Relaxed structures from a DFT study of AlI3 adsorbed on Al/Rh-terminated RhAl(110) precovered with 2.8 Me-amd per nm²

They can include metastable forms and reference structures, such as a clean host or a free molecule. Learned potentials proposed many of the starting structures, and made any amorphous part.

A slab (Al57C20H45I3N10Rh56), relaxed in rev-vdW-DF2 with the first 56 atoms held:
191
Lattice="14.6469 0 0 -4.8823 12.0831 0 0 0 27.5" pbc="T T F"
Al 3.662 0 6
Al 10.985 0 6
Rh 1.221 0.863 6
Rh 8.544 0.863 6
Al 6.103 1.726 6
Al 13.426 1.726 6
Rh 3.662 2.589 6
Rh 10.985 2.589 6
Al 1.221 3.452 6
Al 8.544 3.452 6
Rh -1.221 4.315 6
Rh 6.103 4.315 6
Al 3.662 5.178 6
Al 10.985 5.178 6
Rh 1.221 6.042 6
Rh 8.544 6.042 6
Al -1.221 6.905 6
Al 6.103 6.905 6
Rh 3.662 7.768 6
Rh 10.985 7.768 6
Al 1.221 8.631 6
Al 8.544 8.631 6
Rh -1.221 9.494 6
Rh 6.103 9.494 6
Al -3.662 10.357 6
Al 3.662 10.357 6
Rh 1.221 11.22 6
Rh 8.544 11.22 6
Al 0 0 8.114
Al 7.323 0 8.114
Rh 4.882 0.863 8.114
Rh 12.206 0.863 8.114
Al 2.441 1.726 8.114
Al 9.765 1.726 8.114
Rh 0 2.589 8.114
Rh 7.323 2.589 8.114
Al 4.882 3.452 8.114
Al 12.206 3.452 8.114
Rh 2.441 4.315 8.114
Rh 9.765 4.315 8.114
Al 0 5.178 8.114
Al 7.323 5.178 8.114
Rh -2.441 6.042 8.114
Rh 4.882 6.042 8.114
Al 2.441 6.905 8.114
Al 9.765 6.905 8.114
Rh 0 7.768 8.114
Rh 7.323 7.768 8.114
Al -2.441 8.631 8.114
Al 4.882 8.631 8.114
Rh 2.441 9.494 8.114
Rh 9.765 9.494 8.114
Al 0 10.357 8.114
Al 7.323 10.357 8.114
Rh -2.441 11.22 8.114
Rh 4.882 11.22 8.114
Al 3.656 0.015 10.23
Rh 1.213 0.853 10.177
Rh 8.548 0.872 10.196
Al 13.41 1.69 10.217
Rh 3.687 2.586 10.217
Rh 10.967 2.576 10.18
Al 1.218 3.454 10.2
Rh -1.201 4.327 10.179
Rh 6.119 4.286 10.236
Al 3.658 5.162 10.25
Al 10.988 5.159 10.189
Rh 8.531 6.031 10.194
Rh 1.22 6.07 10.248
Al -1.187 6.903 10.229
Al 6.112 6.903 10.213
Rh 11.004 7.739 10.151
Rh 3.653 7.757 10.196
Al 1.222 8.627 10.223
Al 8.541 8.642 10.225
Rh -1.211 9.496 10.157
Rh 6.092 9.519 10.19
Al -3.684 10.364 10.208
Al 3.669 10.361 10.226
Rh 8.549 11.201 10.24
Rh 1.203 11.251 10.172
Al 6.108 1.741 10.3
Al 8.538 3.451 10.26
Al 6.096 12.069 10.256
Rh 12.187 0.819 12.228
Rh -0.011 2.518 12.18
Al 12.246 3.458 12.249
Rh 2.414 4.193 12.22
Rh 9.841 4.32 12.2
Rh 4.925 6.024 12.195
Rh 7.35 7.79 12.207
Al -2.432 8.608 12.217
Rh 2.434 9.487 12.201
Rh -2.473 11.189 12.191
Al 2.432 1.66 12.304
Rh -2.388 6.018 12.279
Al 9.823 6.888 12.261
Rh 0 7.809 12.304
Al 4.928 8.621 12.293
Rh 9.807 9.472 12.254
Al 0.004 10.354 12.287
Rh 4.899 11.165 12.326
Al 2.454 12.069 12.286
Rh 4.878 0.778 12.361
Rh 7.432 2.528 12.362
Al 0.034 5.215 12.482
Al 7.355 5.152 12.511
Al 2.49 6.885 12.511
Al 9.838 1.745 12.555
Al 4.897 3.405 12.565
Al 7.39 10.365 12.789
Al 9.675 12.045 12.766
H 0.013 2.923 14.197
N 1.053 4.776 14.209
N 10.705 1.4 14.345
N 4.243 1.065 14.424
N 7.855 5.046 14.391
H 7.945 7.125 14.383
N 4.639 11.496 14.44
N 7.533 2.761 14.505
N 4.623 3.335 14.494
H 11.506 3.34 14.501
H 5.017 5.379 14.541
N 2.52 6.55 14.48
Al -2.345 6.694 14.54
H 3.049 10.149 14.526
H -1.565 11.262 14.55
H 4.001 7.974 14.728
N 9.431 11.996 14.749
H 6.691 0.871 14.777
I 10.644 8.933 14.845
N 7.637 10.488 14.77
H 1.433 1.014 14.884
C 0.417 3.665 14.928
H 6.323 8.869 14.87
C 1.724 5.647 15.018
C 10.164 0.38 15.065
C 4.289 2.201 15.117
C 11.375 2.442 15.126
C 7.829 3.901 15.103
C 7.962 6.294 15.122
I -0.2 8.326 15.087
C -0.882 11.901 15.138
C 3.76 10.63 15.219
H 0.063 11.338 15.249
C 4.786 4.559 15.253
C 3.266 7.445 15.346
C 7.225 1.625 15.364
C 8.544 11.234 15.412
H 12.372 2.12 15.478
C 0.715 0.522 15.555
H 1.148 3.132 15.55
H -0.436 3.987 15.553
C 6.936 9.476 15.554
H 8.894 6.389 15.704
H 4.311 9.83 15.735
H 8.129 1.165 15.775
H 3.882 4.848 15.799
H 7.098 6.455 15.796
H 2.613 8.194 15.826
H 10.783 2.778 15.99
H 5.619 4.497 15.971
H 3.171 11.182 15.973
H 3.821 6.905 16.132
H 7.642 8.795 16.059
H -3.61 11.847 16.134
H -1.325 12.025 16.136
H 6.582 1.907 16.214
H 0.331 1.281 16.26
H 6.268 9.902 16.318
C 1.533 5.539 16.512
C 10.304 0.396 16.57
C 3.951 2.214 16.596
C 8.153 3.976 16.579
H 9.099 4.522 16.714
H 11.358 0.547 16.834
H 2.9 1.925 16.76
H 0.462 5.467 16.751
H 2.012 4.63 16.912
I 11.973 5.671 16.942
C 8.636 11.197 16.925
H 9.752 1.227 17.034
H 8.26 2.988 17.037
H 4.102 3.202 17.039
H 1.936 6.406 17.04
H 5.075 11.547 17.028
H 7.387 4.53 17.145
H 4.57 1.499 17.155
H 9.542 10.657 17.242
H 13.596 0.132 17.332
H 7.778 10.707 17.39

A slab (Al57C20H45I3N10Rh56), relaxed in rev-vdW-DF2 with the first 56 atoms held:
191
Lattice="14.6469 0 0 -4.8823 12.0831 0 0 0 27.5" pbc="T T F"
Al 3.662 0 6
Al 10.985 0 6
Rh 1.221 0.863 6
Rh 8.544 0.863 6
Al 6.103 1.726 6
Al 13.426 1.726 6
Rh 3.662 2.589 6
Rh 10.985 2.589 6
Al 1.221 3.452 6
Al 8.544 3.452 6
Rh -1.221 4.315 6
Rh 6.103 4.315 6
Al 3.662 5.178 6
Al 10.985 5.178 6
Rh 1.221 6.042 6
Rh 8.544 6.042 6
Al -1.221 6.905 6
Al 6.103 6.905 6
Rh 3.662 7.768 6
Rh 10.985 7.768 6
Al 1.221 8.631 6
Al 8.544 8.631 6
Rh -1.221 9.494 6
Rh 6.103 9.494 6
Al -3.662 10.357 6
Al 3.662 10.357 6
Rh 1.221 11.22 6
Rh 8.544 11.22 6
Al 0 0 8.114
Al 7.323 0 8.114
Rh 4.882 0.863 8.114
Rh 12.206 0.863 8.114
Al 2.441 1.726 8.114
Al 9.765 1.726 8.114
Rh 0 2.589 8.114
Rh 7.323 2.589 8.114
Al 4.882 3.452 8.114
Al 12.206 3.452 8.114
Rh 2.441 4.315 8.114
Rh 9.765 4.315 8.114
Al 0 5.178 8.114
Al 7.323 5.178 8.114
Rh -2.441 6.042 8.114
Rh 4.882 6.042 8.114
Al 2.441 6.905 8.114
Al 9.765 6.905 8.114
Rh 0 7.768 8.114
Rh 7.323 7.768 8.114
Al -2.441 8.631 8.114
Al 4.882 8.631 8.114
Rh 2.441 9.494 8.114
Rh 9.765 9.494 8.114
Al 0 10.357 8.114
Al 7.323 10.357 8.114
Rh -2.441 11.22 8.114
Rh 4.882 11.22 8.114
Al 3.684 0.009 10.217
Rh 1.215 0.848 10.183
Rh 8.564 0.855 10.224
Al 6.11 1.733 10.237
Al 13.421 1.699 10.245
Rh 11.011 2.544 10.216
Rh 3.704 2.572 10.187
Al 1.207 3.469 10.192
Al 8.549 3.464 10.211
Rh -1.232 4.338 10.198
Rh 6.096 4.329 10.215
Al 3.648 5.175 10.216
Al 10.982 5.173 10.195
Rh 8.511 6.062 10.198
Al -1.208 6.899 10.249
Al 6.102 6.896 10.234
Rh 3.646 7.761 10.171
Rh 10.979 7.758 10.17
Al 1.206 8.615 10.222
Rh -1.214 9.489 10.152
Rh 6.105 9.489 10.186
Al -3.671 10.359 10.217
Al 3.659 10.366 10.215
Rh 8.559 11.213 10.206
Rh 1.225 11.25 10.187
Rh 1.198 6.073 10.265
Al 8.535 8.623 10.266
Al 6.116 12.076 10.289
Al 2.484 1.724 12.216
Rh -0.006 2.609 12.169
Rh 7.334 2.62 12.169
Rh 2.439 4.257 12.166
Rh 9.798 4.354 12.174
Rh 4.835 6.042 12.192
Al -2.462 8.637 12.243
Rh 2.418 9.452 12.18
Rh -2.401 11.208 12.177
Al 12.23 3.474 12.335
Rh 12.193 6.049 12.311
Al 9.751 6.905 12.318
Rh -0.047 7.805 12.312
Rh 7.26 7.756 12.349
Al 4.85 8.594 12.279
Rh 9.766 9.52 12.291
Al 0.009 10.357 12.279
Al 7.329 10.352 12.326
Rh 4.883 11.12 12.279
Al 7.367 0.024 12.445
Rh 4.954 0.812 12.367
Rh 12.247 0.842 12.391
Al 9.819 1.736 12.412
Al 0.052 0.019 12.532
Al 4.883 3.408 12.54
Al 0.004 5.202 12.636
Al 7.339 5.195 12.604
Al 2.393 6.875 12.64
N 3.513 11.848 14.204
H 2.306 0.302 14.324
H 2.682 9.921 14.317
N 0.24 0.539 14.409
N 9.549 1.765 14.361
N 4.885 1.004 14.507
H -0.417 3.143 14.51
N 4.687 3.302 14.471
N 0.645 4.946 14.503
H 4.6 5.379 14.469
N 6.974 7.591 14.487
N 12.589 0.433 14.583
H 10.092 3.787 14.629
N 7.391 5.318 14.551
N 2.276 6.61 14.614
Al -2.663 6.72 14.589
H 6.116 9.489 14.602
H 7.625 3.258 14.652
H 3.879 7.923 14.822
H 0.574 11.097 14.757
C 8.827 0.842 14.949
H 11.37 2.598 14.934
I 10.299 9.012 14.938
H 5.864 11.598 14.858
C 3.152 10.663 14.997
C 1.53 0.549 15.075
C 4.666 2.144 15.147
C 10.292 2.795 15.072
I -0.499 8.329 15.102
C 13.781 0.514 15.163
C -0.024 3.87 15.242
C 4.424 4.54 15.172
C 1.43 5.772 15.218
C 7.226 6.491 15.183
C 6.658 8.786 15.249
C 7.573 4.116 15.344
C -0.002 11.859 15.288
H 4.049 10.191 15.429
H -1.015 11.443 15.429
H 1.784 1.539 15.499
H 3.376 4.606 15.486
C 3.128 7.436 15.458
C 6.661 12.023 15.475
H 7.572 9.295 15.606
H 2.434 10.863 15.807
H 0.678 3.33 15.899
H -0.874 4.226 15.851
H 8.498 4.152 15.935
H -3.278 11.864 15.863
H 6.742 3.925 16.041
H 2.556 8.224 15.983
H 11.127 0.732 16.118
H 10.092 2.843 16.149
H 5.067 4.696 16.054
H 6.016 8.579 16.125
H 7.033 11.231 16.144
H 3.673 6.844 16.214
H 0.456 11.977 16.286
C 8.444 0.911 16.404
H 7.362 0.738 16.501
C 4.372 2.159 16.634
C 13.908 0.56 16.67
C 1.342 5.717 16.729
C 7.325 6.56 16.692
H 8.674 1.884 16.847
H 3.754 3.023 16.902
H 8.952 0.132 16.994
H 0.123 1.172 16.962
H 3.844 1.254 16.955
H 0.308 5.534 17.045
I 11.491 5.722 16.968
H 7.857 7.469 17.001
H 13.013 0.989 17.136
H 1.962 4.899 17.137
H 7.871 5.704 17.101
H 9.182 11.635 17.089
H 5.303 2.23 17.223
H 6.324 6.581 17.156
H 1.674 6.652 17.188

A slab (Al57C20H45I3N10Rh56), relaxed in rev-vdW-DF2 with the first 56 atoms held:
191
Lattice="14.6469 0 0 -4.8823 12.0831 0 0 0 27.5" pbc="T T F"
Al 3.662 0 6
Al 10.985 0 6
Rh 1.221 0.863 6
Rh 8.544 0.863 6
Al 6.103 1.726 6
Al 13.426 1.726 6
Rh 3.662 2.589 6
Rh 10.985 2.589 6
Al 1.221 3.452 6
Al 8.544 3.452 6
Rh -1.221 4.315 6
Rh 6.103 4.315 6
Al 3.662 5.178 6
Al 10.985 5.178 6
Rh 1.221 6.042 6
Rh 8.544 6.042 6
Al -1.221 6.905 6
Al 6.103 6.905 6
Rh 3.662 7.768 6
Rh 10.985 7.768 6
Al 1.221 8.631 6
Al 8.544 8.631 6
Rh -1.221 9.494 6
Rh 6.103 9.494 6
Al -3.662 10.357 6
Al 3.662 10.357 6
Rh 1.221 11.22 6
Rh 8.544 11.22 6
Al 0 0 8.114
Al 7.323 0 8.114
Rh 4.882 0.863 8.114
Rh 12.206 0.863 8.114
Al 2.441 1.726 8.114
Al 9.765 1.726 8.114
Rh 0 2.589 8.114
Rh 7.323 2.589 8.114
Al 4.882 3.452 8.114
Al 12.206 3.452 8.114
Rh 2.441 4.315 8.114
Rh 9.765 4.315 8.114
Al 0 5.178 8.114
Al 7.323 5.178 8.114
Rh -2.441 6.042 8.114
Rh 4.882 6.042 8.114
Al 2.441 6.905 8.114
Al 9.765 6.905 8.114
Rh 0 7.768 8.114
Rh 7.323 7.768 8.114
Al -2.441 8.631 8.114
Al 4.882 8.631 8.114
Rh 2.441 9.494 8.114
Rh 9.765 9.494 8.114
Al 0 10.357 8.114
Al 7.323 10.357 8.114
Rh -2.441 11.22 8.114
Rh 4.882 11.22 8.114
Al 3.654 0.015 10.23
Rh 1.213 0.853 10.177
Rh 8.547 0.872 10.196
Al 13.41 1.69 10.217
Rh 3.685 2.586 10.218
Rh 10.966 2.576 10.18
Al 1.217 3.454 10.2
Rh -1.202 4.326 10.18
Rh 6.119 4.286 10.236
Al 3.657 5.162 10.249
Al 10.988 5.158 10.19
Rh 8.531 6.03 10.194
Rh 1.219 6.07 10.248
Al -1.188 6.903 10.229
Al 6.111 6.902 10.213
Rh 11.003 7.739 10.151
Rh 3.652 7.757 10.195
Al 1.221 8.626 10.222
Al 8.54 8.642 10.225
Rh -1.212 9.496 10.157
Rh 6.091 9.519 10.191
Al -3.685 10.364 10.208
Al 3.668 10.361 10.225
Rh 8.548 11.201 10.24
Rh 1.202 11.251 10.172
Al 6.107 1.741 10.299
Al 8.537 3.45 10.26
Al 6.095 12.069 10.255
Rh 12.185 0.82 12.226
Rh -0.011 2.517 12.181
Rh 2.412 4.193 12.219
Rh 9.839 4.319 12.201
Rh 4.923 6.025 12.194
Rh 7.349 7.787 12.206
Al -2.434 8.607 12.216
Rh 2.432 9.486 12.2
Rh -2.477 11.189 12.191
Al 2.431 1.66 12.308
Al 12.244 3.458 12.251
Rh -2.39 6.018 12.279
Al 9.822 6.887 12.262
Rh -0.002 7.809 12.303
Al 4.927 8.62 12.292
Rh 9.805 9.472 12.255
Al 0.002 10.353 12.288
Rh 4.895 11.165 12.324
Al 2.452 12.069 12.286
Rh 4.875 0.776 12.359
Rh 7.428 2.527 12.361
Al 0.032 5.216 12.481
Al 7.355 5.152 12.513
Al 2.488 6.884 12.512
Al 9.835 1.743 12.558
Al 4.896 3.406 12.559
Al 7.383 10.362 12.783
Al 9.67 12.043 12.769
H 0.006 2.924 14.197
N 1.043 4.778 14.21
N 4.214 1.073 14.415
N 10.683 1.401 14.353
N 7.856 5.039 14.393
H 7.953 7.119 14.389
N 4.624 11.493 14.438
N 7.522 2.756 14.504
N 4.618 3.338 14.489
H 11.476 3.342 14.512
H 5.007 5.384 14.532
N 2.514 6.549 14.481
Al -2.349 6.699 14.539
H 3.04 10.138 14.516
H -1.593 11.269 14.531
H 4 7.967 14.732
H 6.656 0.876 14.773
I 10.64 8.938 14.847
N 7.621 10.479 14.763
N 9.409 11.994 14.752
H 1.403 1.022 14.898
C 0.404 3.668 14.928
H 6.316 8.853 14.856
C 1.715 5.648 15.019
C 10.144 0.377 15.068
C 4.273 2.208 15.11
C 11.349 2.442 15.136
C 7.822 3.894 15.104
C 7.97 6.286 15.126
I -0.203 8.332 15.087
C -0.923 11.912 15.131
C 4.781 4.564 15.245
C 3.744 10.623 15.213
C 3.261 7.441 15.348
H 0.019 11.35 15.267
C 7.203 1.622 15.361
C 8.522 11.229 15.41
H 12.347 2.125 15.488
H -0.453 3.992 15.546
C 6.921 9.464 15.543
C 0.68 0.532 15.565
H 1.132 3.138 15.557
H 8.905 6.376 15.705
H 4.295 9.827 15.733
H 8.102 1.147 15.764
H 3.878 4.85 15.795
H 7.11 6.448 15.805
H 2.609 8.194 15.825
H 10.756 2.774 16.002
H 5.618 4.504 15.959
H 3.147 11.173 15.961
H 3.811 6.901 16.137
H 7.628 8.786 16.052
H -1.391 12.041 16.117
H 6.568 1.909 16.215
H -3.649 11.865 16.158
H 0.283 1.295 16.259
H 6.247 9.886 16.303
C 1.524 5.54 16.513
C 10.279 0.387 16.574
C 3.941 2.222 16.59
C 8.143 3.964 16.581
H 9.084 4.518 16.722
H 11.329 0.552 16.843
H 2.88 1.973 16.756
H 0.454 5.46 16.752
H 2.01 4.636 16.914
I 11.969 5.674 16.942
C 8.605 11.19 16.924
H 9.712 1.208 17.04
H 8.258 2.974 17.033
H 4.132 3.2 17.04
H 1.92 6.412 17.04
H 5.062 11.531 17.025
H 4.534 1.479 17.142
H 7.37 4.507 17.149
H 9.508 10.647 17.244
H 13.565 0.124 17.333
H 7.743 10.701 17.383

A slab (Al57C20H45I3N10Rh56), relaxed in rev-vdW-DF2 with the first 56 atoms held:
191
Lattice="14.6469 0 0 -4.8823 12.0831 0 0 0 27.5" pbc="T T F"
Al 3.662 0 6
Al 10.985 0 6
Rh 1.221 0.863 6
Rh 8.544 0.863 6
Al 6.103 1.726 6
Al 13.426 1.726 6
Rh 3.662 2.589 6
Rh 10.985 2.589 6
Al 1.221 3.452 6
Al 8.544 3.452 6
Rh -1.221 4.315 6
Rh 6.103 4.315 6
Al 3.662 5.178 6
Al 10.985 5.178 6
Rh 1.221 6.042 6
Rh 8.544 6.042 6
Al -1.221 6.905 6
Al 6.103 6.905 6
Rh 3.662 7.768 6
Rh 10.985 7.768 6
Al 1.221 8.631 6
Al 8.544 8.631 6
Rh -1.221 9.494 6
Rh 6.103 9.494 6
Al -3.662 10.357 6
Al 3.662 10.357 6
Rh 1.221 11.22 6
Rh 8.544 11.22 6
Al 0 0 8.114
Al 7.323 0 8.114
Rh 4.882 0.863 8.114
Rh 12.206 0.863 8.114
Al 2.441 1.726 8.114
Al 9.765 1.726 8.114
Rh 0 2.589 8.114
Rh 7.323 2.589 8.114
Al 4.882 3.452 8.114
Al 12.206 3.452 8.114
Rh 2.441 4.315 8.114
Rh 9.765 4.315 8.114
Al 0 5.178 8.114
Al 7.323 5.178 8.114
Rh -2.441 6.042 8.114
Rh 4.882 6.042 8.114
Al 2.441 6.905 8.114
Al 9.765 6.905 8.114
Rh 0 7.768 8.114
Rh 7.323 7.768 8.114
Al -2.441 8.631 8.114
Al 4.882 8.631 8.114
Rh 2.441 9.494 8.114
Rh 9.765 9.494 8.114
Al 0 10.357 8.114
Al 7.323 10.357 8.114
Rh -2.441 11.22 8.114
Rh 4.882 11.22 8.114
Al 3.668 0.027 10.221
Rh 1.232 0.867 10.186
Rh 8.538 0.87 10.237
Al 13.411 1.712 10.21
Rh 3.67 2.589 10.218
Rh 10.967 2.58 10.192
Al 8.54 3.45 10.243
Al 1.219 3.451 10.194
Rh -1.21 4.338 10.182
Rh 6.115 4.287 10.184
Al 3.657 5.157 10.244
Al 10.978 5.173 10.188
Rh 1.209 6.078 10.242
Rh 8.518 6.081 10.181
Al -1.197 6.907 10.237
Al 6.105 6.912 10.24
Rh 3.659 7.745 10.191
Rh 10.987 7.746 10.166
Al 1.226 8.62 10.225
Rh -1.211 9.482 10.151
Rh 6.106 9.5 10.212
Al -3.669 10.361 10.191
Al 3.669 10.36 10.237
Rh 1.249 11.219 10.178
Rh 8.53 11.2 10.207
Al 6.117 1.737 10.251
Al 8.524 8.64 10.288
Al 6.085 12.077 10.259
Rh 12.204 0.828 12.239
Rh 4.917 0.873 12.211
Rh 0 2.547 12.181
Al 12.244 3.473 12.245
Rh 2.396 4.212 12.191
Rh 9.797 4.359 12.193
Rh 4.904 5.991 12.209
Al -2.431 8.613 12.239
Rh 2.436 9.461 12.206
Al -0.013 10.368 12.223
Rh -2.432 11.195 12.176
Al 14.631 0.011 12.291
Rh 7.315 2.646 12.341
Al 7.317 5.17 12.289
Rh -2.425 6.027 12.285
Al 9.777 6.896 12.333
Rh -0.014 7.806 12.325
Al 4.899 8.616 12.287
Rh 9.824 9.516 12.252
Rh 4.879 11.206 12.324
Rh 7.343 7.761 12.401
Al 9.802 1.771 12.509
Al 0.022 5.227 12.488
Al 2.469 6.863 12.541
Al 2.428 12.072 12.521
Al 2.499 1.673 12.652
Al 7.341 10.352 12.696
Al 4.774 3.397 12.764
H -0.087 2.895 14.211
N 0.998 4.727 14.238
N 6.51 0.331 14.341
N 10.649 1.488 14.323
H 11.466 3.424 14.449
H 0.891 10.47 14.447
N 4.752 11.502 14.443
N 7.524 2.406 14.457
N 2.546 6.435 14.506
N 2.721 1.58 14.62
H 8.996 3.886 14.589
Al -2.53 6.65 14.567
N 7.319 7.958 14.57
H 3.362 9.969 14.596
N 7.559 10.261 14.628
H -3.465 12.04 14.619
H 12.953 0.196 14.651
N 4.314 3.281 14.724
H 7.054 5.906 14.687
H 5.241 5.132 14.847
H 4.148 7.722 14.802
I 10.722 9.083 14.848
C 0.246 3.674 14.941
C 1.704 5.568 15.043
C 10.162 0.446 15.063
C 6.962 1.387 15.071
C 11.347 2.527 15.079
I -0.282 8.076 15.115
C 0.935 11.365 15.082
C 8.246 3.404 15.238
C 4.148 10.431 15.213
C 1.968 0.566 15.348
C 3.5 2.407 15.328
C 7.334 6.729 15.346
C 7.496 9.079 15.26
C 8.094 11.415 15.334
H -0.101 11.644 15.342
H 12.351 2.198 15.403
H -0.665 4.065 15.431
C 3.3 7.325 15.375
H 4.9 9.651 15.431
C 4.893 4.344 15.532
H 7.584 4.199 15.603
H 9.146 11.259 15.636
H 0.861 3.147 15.684
H 8.345 6.512 15.744
H 2.682 8.173 15.725
H -2.268 11.952 15.911
H 10.798 2.879 15.962
H 1.459 11.049 16
H 1.231 0.996 16.053
H 8.77 2.976 16.105
H 5.748 4.008 16.14
H 4.163 4.81 16.208
H 6.621 6.732 16.194
H 3.692 10.761 16.161
H 7.53 11.681 16.236
H 3.712 6.81 16.256
C 1.514 5.485 16.541
C 10.223 0.506 16.578
C 6.774 1.361 16.569
H 5.721 1.161 16.796
C 3.427 2.321 16.839
H 0.471 5.254 16.79
C 7.603 9.007 16.77
H 11.122 1.024 16.923
I 11.569 5.7 16.95
H 7.346 0.551 17.046
H 9.368 1.065 16.985
H 7.052 2.308 17.043
H 2.143 4.693 16.976
H 1.768 6.43 17.028
H 5.333 11.589 17.024
H 8.383 8.296 17.079
H 3.621 1.288 17.165
H 2.414 2.557 17.203
H 6.652 8.652 17.2
H 7.835 9.977 17.216
H 4.14 2.978 17.343

A slab (Al57C20H45I3N10Rh56), relaxed in rev-vdW-DF2 with the first 56 atoms held:
191
Lattice="14.6469 0 0 -4.8823 12.0831 0 0 0 27.5" pbc="T T F"
Al 3.662 0 6
Al 10.985 0 6
Rh 1.221 0.863 6
Rh 8.544 0.863 6
Al 6.103 1.726 6
Al 13.426 1.726 6
Rh 3.662 2.589 6
Rh 10.985 2.589 6
Al 1.221 3.452 6
Al 8.544 3.452 6
Rh -1.221 4.315 6
Rh 6.103 4.315 6
Al 3.662 5.178 6
Al 10.985 5.178 6
Rh 1.221 6.042 6
Rh 8.544 6.042 6
Al -1.221 6.905 6
Al 6.103 6.905 6
Rh 3.662 7.768 6
Rh 10.985 7.768 6
Al 1.221 8.631 6
Al 8.544 8.631 6
Rh -1.221 9.494 6
Rh 6.103 9.494 6
Al -3.662 10.357 6
Al 3.662 10.357 6
Rh 1.221 11.22 6
Rh 8.544 11.22 6
Al 0 0 8.114
Al 7.323 0 8.114
Rh 4.882 0.863 8.114
Rh 12.206 0.863 8.114
Al 2.441 1.726 8.114
Al 9.765 1.726 8.114
Rh 0 2.589 8.114
Rh 7.323 2.589 8.114
Al 4.882 3.452 8.114
Al 12.206 3.452 8.114
Rh 2.441 4.315 8.114
Rh 9.765 4.315 8.114
Al 0 5.178 8.114
Al 7.323 5.178 8.114
Rh -2.441 6.042 8.114
Rh 4.882 6.042 8.114
Al 2.441 6.905 8.114
Al 9.765 6.905 8.114
Rh 0 7.768 8.114
Rh 7.323 7.768 8.114
Al -2.441 8.631 8.114
Al 4.882 8.631 8.114
Rh 2.441 9.494 8.114
Rh 9.765 9.494 8.114
Al 0 10.357 8.114
Al 7.323 10.357 8.114
Rh -2.441 11.22 8.114
Rh 4.882 11.22 8.114
Rh 8.564 0.839 10.211
Rh 1.216 0.851 10.216
Al 6.113 1.727 10.218
Rh 3.682 2.583 10.201
Rh 10.987 2.577 10.184
Al 1.21 3.429 10.222
Al 8.562 3.458 10.196
Rh -1.198 4.287 10.167
Rh 6.091 4.341 10.224
Al 3.674 5.174 10.214
Al 10.99 5.186 10.193
Rh 1.221 6.039 10.154
Rh 8.528 6.042 10.18
Al -1.24 6.912 10.204
Al 6.094 6.897 10.249
Rh 3.67 7.752 10.166
Rh 10.99 7.788 10.19
Al 1.206 8.647 10.207
Al 8.533 8.633 10.205
Rh -1.239 9.521 10.228
Rh 6.068 9.526 10.174
Al 3.655 10.37 10.234
Rh 1.203 11.237 10.248
Rh 8.55 11.232 10.192
Al 3.661 0.001 10.29
Al 10.969 0.008 10.255
Al 13.44 1.718 10.252
Al -3.656 10.364 10.271
Rh 7.37 2.643 12.149
Rh 12.192 0.878 12.211
Rh 2.392 4.335 12.176
Rh 9.799 4.33 12.184
Rh 12.188 6.044 12.195
Rh -0.034 7.744 12.179
Rh 7.306 7.786 12.209
Rh 2.46 9.468 12.188
Rh 9.706 9.501 12.208
Rh 4.893 0.993 12.301
Al 2.433 1.75 12.313
Al 12.198 3.495 12.329
Al -0.046 5.206 12.32
Rh 4.77 6.098 12.288
Al 2.39 6.931 12.315
Al 9.757 6.909 12.311
Al 4.884 8.618 12.347
Al 7.287 10.343 12.302
Al 7.32 0.034 12.424
Rh -0.035 2.621 12.361
Rh 4.868 11.204 12.382
Rh -2.478 11.256 12.38
Al 4.931 3.526 12.472
Al 7.377 5.218 12.528
Al -0.032 10.358 12.46
Al 14.629 0.024 12.611
Al 9.77 1.724 12.613
Al -2.483 8.637 12.624
N 6.219 0.393 14.204
H 2.791 4.371 14.199
N 4.886 4.666 14.231
H 7.014 2.348 14.274
H 0.14 8.246 14.394
N 0.571 10.296 14.356
N 14.068 0.215 14.482
N 9.998 1.553 14.55
N -0.171 2.498 14.516
N 7.13 5.241 14.493
N -2.434 11.096 14.533
N 4.871 11.334 14.518
H 10.075 3.63 14.601
H 11.807 6.718 14.636
N -2.739 8.799 14.557
H 9.091 10.21 14.586
H 3.591 0.749 14.726
H 9.121 5.813 14.739
H 0.625 4.415 14.777
H 3.736 9.6 14.818
C 3.604 4.521 14.943
C 6.604 1.589 14.972
C 5.961 4.948 15.035
C 1.048 11.372 14.956
C -0.535 1.389 15.144
C 0.498 9.032 15.091
H 5.475 9.384 15.101
C 9.943 0.374 15.2
C -2.645 9.976 15.209
C 4.632 10.091 15.238
C 8.841 11.085 15.216
C 2.779 0.232 15.263
H 1.92 0.927 15.293
C 10.154 2.783 15.309
C -0.022 3.711 15.315
C -2.898 7.575 15.333
C 8.22 5.686 15.357
H 7.76 11.018 15.444
H 5.729 2.04 15.475
H -0.993 4.223 15.473
H 3.343 5.425 15.52
H 1.485 8.717 15.471
H 3.578 3.632 15.603
H 7.389 1.381 15.718
H 11.14 2.869 15.805
H 7.986 6.658 15.826
H 10.773 7.518 15.85
H -0.217 9.073 15.928
H 9.365 2.914 16.073
H 8.467 4.961 16.15
H -2.096 7.439 16.082
H 9.405 10.98 16.157
H 3.124 0.051 16.294
H 0.441 3.524 16.299
H 4.469 10.22 16.318
C 1.312 11.382 16.439
C 5.814 4.97 16.524
C 13.76 1.421 16.616
H 2.394 11.364 16.642
C 10.104 0.359 16.708
C -2.802 9.976 16.717
H 5.787 0.208 16.902
H 13.071 0.611 16.876
H 13.293 2.373 16.898
H 4.948 4.418 16.899
H 5.68 6.038 16.863
H 0.87 10.512 16.935
H 10.67 1.233 17.046
H 6.715 4.609 17.032
H -3.558 9.239 17.017
H -3.116 10.952 17.101
H 5.749 11.545 17.054
H 9.13 0.391 17.226
H 0.014 1.3 17.242
H -1.865 9.698 17.23
I 7.38 8.99 18.218
I 3.126 8.032 18.351
Al 5.525 7.368 18.764
I 5.981 5.616 20.498
